Relaxed surfaces of BiInTe2 (R-3m)

Miller indices refer to the conventional cell with roughly a = 4.6 Å, c = 22.8 Å. A slab's termination, or an adsorbate's site, needn't be the most stable one. Unless it was free, the lattice is the bulk crystal's, which may come from another functional.

A (10-14) slab (5 Bi, 5 In and 10 Te atoms), relaxed in r2SCAN+rVV10:
20
Lattice="4.5175 0 0 0 9.0726 0 0 0 27.3159" pbc="T T F"
Te 0 4.615 7.243
In 2.259 2.266 7.304
Te 0 9.028 7.342
Bi 2.259 6.727 7.486
Bi 0 0.059 10.399
In 0 4.526 10.358
Te 2.259 2.261 10.484
Te 2.259 6.849 10.489
Te 0 0.015 13.614
Bi 2.259 2.249 13.658
Te 0 4.484 13.702
In 2.259 6.786 13.658
Te 2.259 2.238 16.832
Te 2.259 6.723 16.826
Bi 0 4.44 16.917
In 0 9.045 16.958
Bi 2.259 6.844 19.83
In 2.259 2.233 20.011
Te 0 4.543 19.974
Te 0 8.956 20.073

A (21-34) slab (8 Bi, 8 In and 16 Te atoms), relaxed in r2SCAN+rVV10:
32
Lattice="7.868 0 0 2.5938 11.6673 0 0 0 24.4873" pbc="T T F"
In 3.957 1.747 7.345
Te 2.46 4.66 7.3
Te 7.893 10.471 7.276
Bi 9.197 7.548 7.589
Te 6.573 2.88 8.612
In 5.1 5.732 8.576
Te 3.806 8.757 8.715
Bi 10.161 11.633 8.834
In 6.541 9.943 9.932
Bi 1.361 4.031 9.992
Te 2.552 1.151 10.118
Te 7.886 6.997 10.177
In 5.266 2.404 11.391
Te 3.882 5.258 11.492
Bi 2.615 8.103 11.543
Te 9.116 11.059 11.577
Bi 1.276 0.652 12.944
Te 5.237 9.364 12.91
Te 7.877 3.498 12.995
In 6.493 6.351 13.097
Te 3.873 1.758 14.31
Te 9.207 7.604 14.37
Bi 2.53 4.725 14.496
In 7.811 10.48 14.555
Bi 4.191 8.79 15.653
Te 2.679 11.666 15.772
In 6.659 3.023 15.911
Te 5.185 5.876 15.875
Bi 2.562 1.207 16.898
In 7.802 7.008 17.142
Te 1.43 4.095 17.188
Te 6.459 9.951 17.211

A (20-25) slab (14 Bi, 14 In and 28 Te atoms), relaxed in r2SCAN+rVV10:
56
Lattice="9.035 0 0 -2.2587 16.215 0 0 0 26.997" pbc="T T F"
In 0.007 10.226 7.45
Te 2.237 12.387 7.743
Te 6.796 12.384 7.745
Bi -0.003 14.345 8.387
Bi 4.528 14.519 8.443
Te -0.005 0.503 8.625
Te 4.523 0.503 8.623
In 2.268 2.823 9.067
In 6.771 2.81 9.059
Te 0.004 5.145 9.387
Te 4.514 5.147 9.387
Bi 2.256 7.173 10.095
Bi 6.781 7.181 10.096
Te 4.519 9.463 10.351
Te -0.001 9.459 10.496
In 2.28 11.659 10.706
In 6.756 11.656 10.709
Te 4.518 13.978 11.347
Te 0 13.956 11.352
Bi 0.017 0.014 11.623
Bi 4.5 0.008 11.607
Te 2.259 2.168 12.155
Te 6.777 2.161 12.155
In -0.009 4.401 12.37
In 4.526 4.401 12.386
Te 2.262 6.676 13.05
Te 6.772 6.683 13.051
Bi 4.512 8.897 13.368
Bi 0.005 8.891 13.629
Te 2.255 11.112 13.947
Te 6.78 11.106 13.946
In -0.009 13.387 14.611
In 4.527 13.387 14.627
Te 2.258 15.62 14.842
Te 6.776 15.627 14.842
Bi 2.276 1.565 15.39
Bi 6.759 1.559 15.374
Te -0.001 3.81 15.65
Te 4.518 3.832 15.646
In 2.237 6.129 16.291
In 6.797 6.132 16.288
Te 4.518 8.329 16.501
Te -0.002 8.326 16.646
Bi 2.262 10.616 16.902
Bi 6.771 10.608 16.901
Te 0.003 12.641 17.61
Te 4.513 12.643 17.611
In 2.25 14.965 17.93
In 6.782 14.979 17.938
Te 2.253 1.071 18.374
Te 6.781 1.07 18.372
Bi -0.011 3.27 18.554
Bi 4.521 3.443 18.61
Te 2.28 5.401 19.254
Te 6.757 5.404 19.252
In 4.511 7.562 19.548

A (0001) slab (4 Bi, 4 In and 8 Te atoms), relaxed in r2SCAN+rVV10:
16
Lattice="4.5175 0 0 0 7.8245 0 0 0 29.3062" pbc="T T F"
In 0 0 7.381
Te 0 2.624 9.11
Te 2.259 6.499 9.132
Bi 2.259 1.329 10.799
Bi 0 5.2 11.048
Te 0 0.01 12.713
Te 2.259 3.894 12.752
In 2.259 6.577 14.6
In 0 2.552 14.707
Te 2.259 1.294 16.593
Te 0 5.234 16.555
Bi 2.259 3.929 18.258
Bi 0 7.8 18.507
Te 0 2.63 20.174
Te 2.259 6.505 20.197
In 2.259 1.305 21.925

A (12-38) slab (8 Bi, 8 In and 16 Te atoms), relaxed in r2SCAN+rVV10:
32
Lattice="9.0726 0 0 -4.4987 11.0732 0 0 0 26.1705" pbc="T T F"
Te 4.658 2.063 7.347
In 2.372 0.201 8.484
Te 2.458 5.664 8.559
Bi 6.604 0.252 8.764
In 0.081 3.889 9.656
Bi 4.305 3.687 9.768
Te 0.118 9.336 9.757
Te 4.55 9.262 9.789
Bi 2.49 7.373 11.002
In -2.276 7.451 11.032
Te 2.253 1.923 11.18
Te 6.733 1.87 11.21
In 4.554 10.974 12.291
Te 0.113 5.514 12.373
Te 4.551 5.641 12.505
Bi 0.145 10.968 12.46
Bi 2.255 3.83 13.711
Te -2.151 9.157 13.665
Te 2.287 9.283 13.797
In 6.918 3.824 13.88
Te 4.645 1.801 14.991
Te 0.165 1.854 14.961
In 4.676 7.346 15.138
Bi -0.09 7.425 15.168
Bi 2.593 0.037 16.403
Te -2.15 5.535 16.381
Te 2.282 5.461 16.414
In 2.319 10.908 16.515
Bi 0.294 3.472 17.407
Te -0.058 9.133 17.611
In 4.526 3.523 17.687
Te 2.241 1.661 18.824

A (1 1 -2 12) slab (16 Bi, 16 In and 32 Te atoms), relaxed in r2SCAN+rVV10:
64
Lattice="12.8041 0 0 6.3754 14.2915 0 0 0 25.9311" pbc="T T F"
Te 9.834 0.078 7.401
In 9.66 7.22 7.433
Te 12.741 7.223 7.44
Bi 19.077 14.252 7.703
Te 3.128 4.323 8.564
Te 6.331 11.426 8.616
In 6.36 4.301 8.683
Te 12.863 11.455 8.739
Te 9.626 4.314 8.758
In 9.605 11.523 8.765
Bi 12.953 4.602 8.875
Bi 16.001 11.507 8.946
In 3.183 1.52 9.822
Te 6.451 1.389 10.024
Te 16.006 8.622 10.017
Bi 12.876 8.673 10.046
Bi 9.58 1.5 10.087
In 6.438 8.549 10.098
Te 9.661 8.705 10.232
Te 12.771 1.447 10.251
In 3.256 5.633 11.279
Te 6.443 5.693 11.536
Bi 9.603 5.674 11.484
In 6.442 12.761 11.476
Bi 12.763 12.792 11.48
Te 12.823 5.814 11.59
Te 9.632 12.802 11.608
Te 15.993 12.914 11.555
Te 3.221 2.732 12.835
Bi 6.344 2.76 12.826
In 16.036 9.869 12.824
Te 9.584 2.928 12.971
Te 6.461 9.905 12.961
In 12.813 2.965 13.107
Bi 9.701 10.074 13.105
Te 12.824 10.102 13.097
Te 6.413 0.031 14.323
Te 3.222 7.02 14.341
Te 9.602 7.14 14.395
Bi 6.442 7.16 14.447
Te 6.427 14.212 14.376
Bi 3.282 0.042 14.451
In 9.603 0.073 14.455
In 12.789 7.201 14.652
Te 6.384 4.129 15.699
Te 16.078 11.387 15.681
In 9.607 4.285 15.833
Bi 6.465 11.334 15.844
Bi 3.169 4.161 15.885
Te 12.843 4.211 15.915
Te 9.594 11.444 15.908
In 12.862 11.314 16.109
Bi 12.848 1.327 16.985
Bi 15.896 8.232 17.056
In 6.44 1.311 17.167
Te 3.182 1.379 17.192
Te 6.42 8.52 17.173
In 9.685 8.533 17.248
Te 9.714 1.408 17.315
Te 12.917 8.511 17.367
Bi 16.147 12.873 18.228
Te 3.304 5.611 18.492
In 6.385 5.614 18.499
Te 6.211 12.756 18.53

A (10-17) slab (12 Bi, 12 In and 24 Te atoms), relaxed in r2SCAN+rVV10:
48
Lattice="9.035 0 0 -2.2587 11.7658 0 0 0 29.2696" pbc="T T F"
In 0.008 7.005 7.38
Te 2.249 4.904 7.992
Te 6.794 4.904 7.991
Bi 0.004 2.876 8.646
Bi 4.524 2.658 8.732
Te 2.265 0.594 8.982
Te 6.777 0.595 8.987
In 2.26 10.231 9.645
In 6.783 10.228 9.727
Te 4.523 7.868 10.341
Te -0.002 7.892 10.424
Bi 2.28 5.784 10.922
Bi 6.761 5.79 10.917
Te 0.004 3.576 11.556
Te 4.519 3.557 11.579
In 2.24 1.259 12.054
In 6.796 1.255 12.065
Te 2.25 10.841 12.773
Te 6.784 10.852 12.827
Bi 4.525 8.698 13.318
Bi -0.009 8.684 13.486
Te 2.264 6.56 14.03
Te 6.772 6.561 14.03
In 0.008 4.383 14.613
In 4.51 4.348 14.657
Te 2.253 2.17 15.239
Te 6.78 2.17 15.24
Bi 4.527 0.047 15.784
Bi 9.028 0.033 15.952
Te 4.51 9.644 16.443
Te 0.009 9.655 16.496
In 2.277 7.471 17.215
In 6.756 7.476 17.205
Te -0.002 5.174 17.691
Te 4.513 5.155 17.714
Bi 2.237 2.946 18.347
Bi 6.791 2.941 18.352
Te 4.519 0.838 18.846
Te -0.005 0.863 18.929
In 4.511 10.268 19.542
In -0.001 10.266 19.625
Te 2.253 8.136 20.287
Te 6.775 8.135 20.283
Bi -0.006 6.072 20.538
Bi 4.514 5.854 20.623
Te 2.269 3.827 21.277
Te 6.759 3.826 21.278
In 4.51 1.725 21.889

A (2 1 -3 10) slab (9 Bi, 9 In and 18 Te atoms), relaxed in r2SCAN+rVV10:
36
Lattice="9.0726 0 0 -2.2494 11.7386 0 0 0 25.4967" pbc="T T F"
Te 4.518 2.511 7.323
In 6.796 4.545 7.863
Bi 2.564 4.636 8.106
Te 4.569 6.821 8.474
Te 0.162 6.945 8.48
In 6.936 9.008 9.114
Bi 2.144 8.981 9.379
Te 0.12 11.22 9.606
Te 4.549 11.236 9.701
In 0.054 1.665 9.998
Bi 4.617 1.573 10.151
Te 2.396 3.868 10.955
Te 6.824 3.877 10.953
In 0.01 6.047 11.384
Bi 4.673 6.077 11.525
Te 6.828 8.271 12.134
Te 2.339 8.196 12.302
In 0.038 10.438 12.748
Bi 4.574 10.438 12.748
Te -0.014 0.942 13.194
Te 4.569 0.867 13.362
Bi 6.725 3.061 13.972
In 2.314 3.091 14.112
Te -0.071 5.27 14.541
Te 4.573 5.261 14.543
Bi 6.781 7.565 15.346
In 2.271 7.473 15.499
Te 4.599 9.64 15.796
Te -0.045 9.656 15.89
Bi 0.18 0.157 16.118
In 4.461 0.131 16.383
Te 2.163 2.193 17.017
Te 6.828 2.317 17.023
Bi -0.24 4.502 17.391
In 4.601 4.593 17.633
Te 6.879 6.627 18.174

A (31-42) slab (10 Bi, 10 In and 20 Te atoms), relaxed in r2SCAN+rVV10:
40
Lattice="7.868 0 0 2.6804 15.4399 0 0 0 25.2683" pbc="T T F"
Te 5.16 1.788 7.403
In 1.371 7.733 7.908
Bi 7.589 0.08 8.082
Te 3.942 6.047 8.325
Te 5.174 13.742 8.377
In 7.793 11.961 8.865
Bi 6.263 4.033 8.998
Te 2.764 10.168 9.31
Te 1.124 2.382 9.411
In 3.804 0.604 9.83
Bi 5.123 8.325 10.051
Te 7.842 6.596 10.478
Te 9.189 14.324 10.549
In 2.56 4.885 10.793
Bi 4.08 12.561 10.853
Te 6.558 10.827 11.516
Te 5.195 3.08 11.644
In 9.233 9.141 11.899
Bi 7.863 1.355 12.178
Te 3.972 7.234 12.617
Te 5.279 15.039 12.651
Bi 6.576 5.479 13.091
In 7.886 13.133 13.369
Te 1.376 3.754 13.625
Te 2.693 11.447 13.752
Bi 5.172 9.713 14.416
In 4.011 1.949 14.475
Te 7.931 7.95 14.72
Te 6.597 0.238 14.791
Bi 4.129 13.949 15.217
In 2.767 6.23 15.438
Te 5.447 4.451 15.857
Te 6.488 12.106 15.958
Bi 8.176 2.801 16.27
In 9.326 10.313 16.403
Te 2.629 0.786 16.943
Te 4.078 8.532 16.891
Bi 6.85 6.754 17.186
In 7.88 14.541 17.36
Te 1.411 5.046 17.865

A (20-25) slab (7 Bi, 7 In and 14 Te atoms), relaxed in r2SCAN+rVV10 with the first 10 atoms held:
28
Lattice="4.5175 0 0 -2.2587 16.215 0 0 0 26.5675" pbc="T T F"
Te 0 14.033 11.242
Bi 0 0 11.708
Te 2.259 2.182 12.173
In 0 4.447 12.603
Te 2.259 6.712 13.033
Bi 0 8.894 13.499
Te 2.259 11.076 13.964
In 0 13.341 14.394
Te 2.259 15.606 14.824
Bi 2.259 1.573 15.29
In 0 10.292 7.303
Te 2.259 12.433 7.62
Bi 0 14.627 8.342
Te 0 0.556 8.605
In 2.259 2.896 9.125
Te 0 5.128 9.467
Bi 2.259 7.191 10.056
Te 0 9.478 10.343
In 2.259 11.691 10.644
Te 0 3.794 15.672
In 2.259 6.164 16.247
Te 0 8.3 16.491
Bi 2.259 10.652 16.896
Te 0 12.671 17.445
In 2.259 15.069 17.943
Te 2.259 1.036 18.287
Bi 0 3.448 18.638
Te 2.259 5.418 19.142

A (31-45) slab (20 Bi, 20 In and 40 Te atoms), relaxed in r2SCAN+rVV10:
80
Lattice="15.736 0 0 3.8907 15.8166 0 0 0 25.0023" pbc="T T F"
In 14.444 13.234 7.407
Te 7.939 10.365 7.534
Te 15.734 10.431 7.556
Te 2.422 4.58 8.045
Te 10.339 4.556 8.046
Bi 9.124 7.612 8.036
Bi 17.06 7.445 8.126
In 3.91 1.678 8.377
In 11.699 1.699 8.355
Te 9.172 14.524 8.582
Te 17.049 14.509 8.59
Bi 10.204 11.661 8.995
In 5.122 5.697 9.141
In 13.001 5.675 9.076
Te 11.674 8.729 9.103
Bi 18.07 11.628 9.051
Te 3.791 8.716 9.156
Te 14.42 2.817 9.546
Te 6.557 2.856 9.542
Bi 7.582 0.014 10.06
Bi 15.555 0.019 10.112
Te 5.134 12.937 10.129
In 6.516 10.104 10.174
In 14.363 10.079 10.235
Te 12.996 12.941 10.2
Bi 9.172 4.13 10.739
Te 7.853 7.141 10.679
Te 15.707 7.115 10.736
Bi 1.223 4.111 10.764
Te 2.539 1.319 11.187
Te 10.392 1.318 11.181
In 7.754 14.244 11.28
In 15.636 14.29 11.353
Te 9.13 11.302 11.769
Te 16.973 11.306 11.811
Bi 10.426 8.382 11.958
Te 3.889 5.496 12.132
Te 11.802 5.512 12.127
Bi 2.516 8.381 12.077
In 5.266 2.6 12.523
In 13.064 2.568 12.48
Bi 3.968 12.604 12.926
Te 10.418 15.472 12.875
Te 18.332 15.489 12.87
Bi 11.794 12.603 13.045
Te 5.247 9.679 13.191
Te 13.09 9.682 13.233
In 6.585 6.695 13.65
In 14.467 6.741 13.722
Te 7.937 3.85 13.821
Te 15.791 3.849 13.815
Bi 1.37 1.057 14.238
Bi 9.158 1.038 14.264
Te 14.367 13.843 14.323
Te 6.513 13.87 14.267
Te 9.224 8.044 14.802
In 7.858 10.906 14.767
In 15.704 10.881 14.829
Bi 2.775 5.149 14.891
Bi 10.748 5.154 14.942
Te 17.087 8.048 14.873
Te 11.773 2.312 15.46
Te 3.909 2.351 15.456
Te 18.429 12.269 15.846
Te 10.546 12.255 15.899
In 9.22 15.31 15.927
In 17.098 15.288 15.862
Bi 12.016 9.324 16.007
Bi 4.15 9.357 15.951
Te 5.172 6.476 16.413
Te 13.049 6.461 16.421
In 6.631 3.469 16.648
In 14.42 3.491 16.626
Bi 5.16 13.54 16.876
Te 0.172 0.589 16.957
Te 7.99 0.613 16.956
Bi 13.096 13.372 16.966
Te 6.487 10.553 17.446
Te 14.281 10.62 17.469
In 7.777 7.75 17.595

A (1 1 -2 12) slab (8 Bi, 8 In and 16 Te atoms), relaxed in r2SCAN+rVV10:
32
Lattice="7.8245 0 0 2.6082 11.6933 0 0 0 24.5671" pbc="T T F"
Te 7.762 10.541 7.282
In 3.848 1.828 7.364
Te 2.553 4.789 7.385
Bi 9.081 7.892 7.63
In 7.656 0.05 8.629
Te 6.456 3.04 8.719
Te 3.868 8.837 8.655
Bi 4.954 5.858 8.855
In 6.56 10.129 10
Bi 1.266 4.181 10.054
Te 2.579 1.29 10.196
Te 7.778 7.106 10.182
Bi 5.225 2.385 11.501
In 2.638 8.346 11.481
Te 3.85 5.332 11.573
Te 9.145 11.248 11.578
Te 7.808 3.587 12.989
Te 5.279 9.504 12.994
Bi 1.296 0.757 13.066
In 6.49 6.49 13.086
Te 3.941 1.852 14.371
Te 9.175 7.73 14.385
Bi 7.863 10.654 14.513
In 2.568 4.706 14.567
Bi 4.175 8.977 15.712
Te 0.064 0.102 15.848
In 6.689 3.092 15.938
Te 5.261 5.998 15.913
Bi 7.872 6.943 16.937
In 2.673 1.314 17.204
Te 6.576 10.046 17.182
Te 1.367 4.294 17.285
